Relaxed structures: Pnma SnSe(100) on Fm-3m GeTe(110)

4 cells of SnSe(100) on 3 of GeTe(110), with [010] along [1-10]; the film is strained by +2.2% and −3.2% in the plane and +0.6% along its normal. The learned potential PET-MAD placed the film on the substrate, for up to three pairs of terminations. DFT then relaxed up to 6 Å on each side of the interface, with the rest of the substrate held and the rest of the film rigid, and the same atoms of each slab alone.

The strained slab of Pnma SnSe(100) alone (32 Se and 32 Sn atoms), relaxed in r2SCAN+rVV10:
64
Lattice="4.2036 0 0 0 17.8342 0 0 0 33.6" pbc="T T F"
Sn 0.974 1.867 6.638
Sn 0.973 6.326 6.638
Sn 0.974 10.784 6.639
Sn 0.974 15.242 6.639
Se 3.075 0.017 6.913
Se 3.075 4.476 6.913
Se 3.076 8.933 6.913
Se 3.076 13.392 6.914
Se 0.974 2.25 9.32
Se 0.974 6.708 9.32
Se 0.974 11.167 9.32
Se 0.974 15.626 9.321
Sn 3.076 4.093 9.614
Sn 3.076 8.55 9.615
Sn 3.076 13.009 9.615
Sn 3.076 17.468 9.615
Sn 0.994 0.577 12.381
Sn 0.994 5.035 12.381
Sn 0.994 9.494 12.381
Sn 0.994 13.952 12.381
Se 3.092 2.365 12.714
Se 3.092 6.824 12.714
Se 3.092 11.282 12.714
Se 3.092 15.741 12.714
Se 0.989 0.135 15.111
Se 0.989 4.593 15.111
Se 0.989 9.052 15.111
Se 0.989 13.51 15.111
Sn 3.091 2.801 15.444
Sn 3.091 7.26 15.444
Sn 3.091 11.719 15.444
Sn 3.091 16.177 15.444
Sn 0.982 1.765 18.158
Sn 0.982 6.224 18.158
Sn 0.982 10.682 18.158
Sn 0.982 15.141 18.158
Se 3.088 4.438 18.494
Se 3.088 8.896 18.494
Se 3.088 13.355 18.494
Se 3.088 17.813 18.494
Se 0.988 2.208 20.887
Se 0.988 6.667 20.887
Se 0.988 11.126 20.887
Se 0.988 15.584 20.887
Sn 3.089 3.998 21.223
Sn 3.089 8.456 21.223
Sn 3.089 12.915 21.223
Sn 3.089 17.373 21.223
Sn 0.985 0.518 24.013
Sn 0.985 4.977 24.013
Sn 0.985 9.435 24.013
Sn 0.985 13.894 24.013
Se 3.085 2.345 24.29
Se 3.085 6.803 24.29
Se 3.085 11.262 24.29
Se 3.085 15.721 24.29
Se 0.987 0.11 26.715
Se 0.987 4.568 26.715
Se 0.987 9.027 26.715
Se 0.987 13.485 26.715
Sn 3.086 2.718 26.995
Sn 3.086 7.177 26.995
Sn 3.086 11.635 26.995
Sn 3.086 16.094 26.995
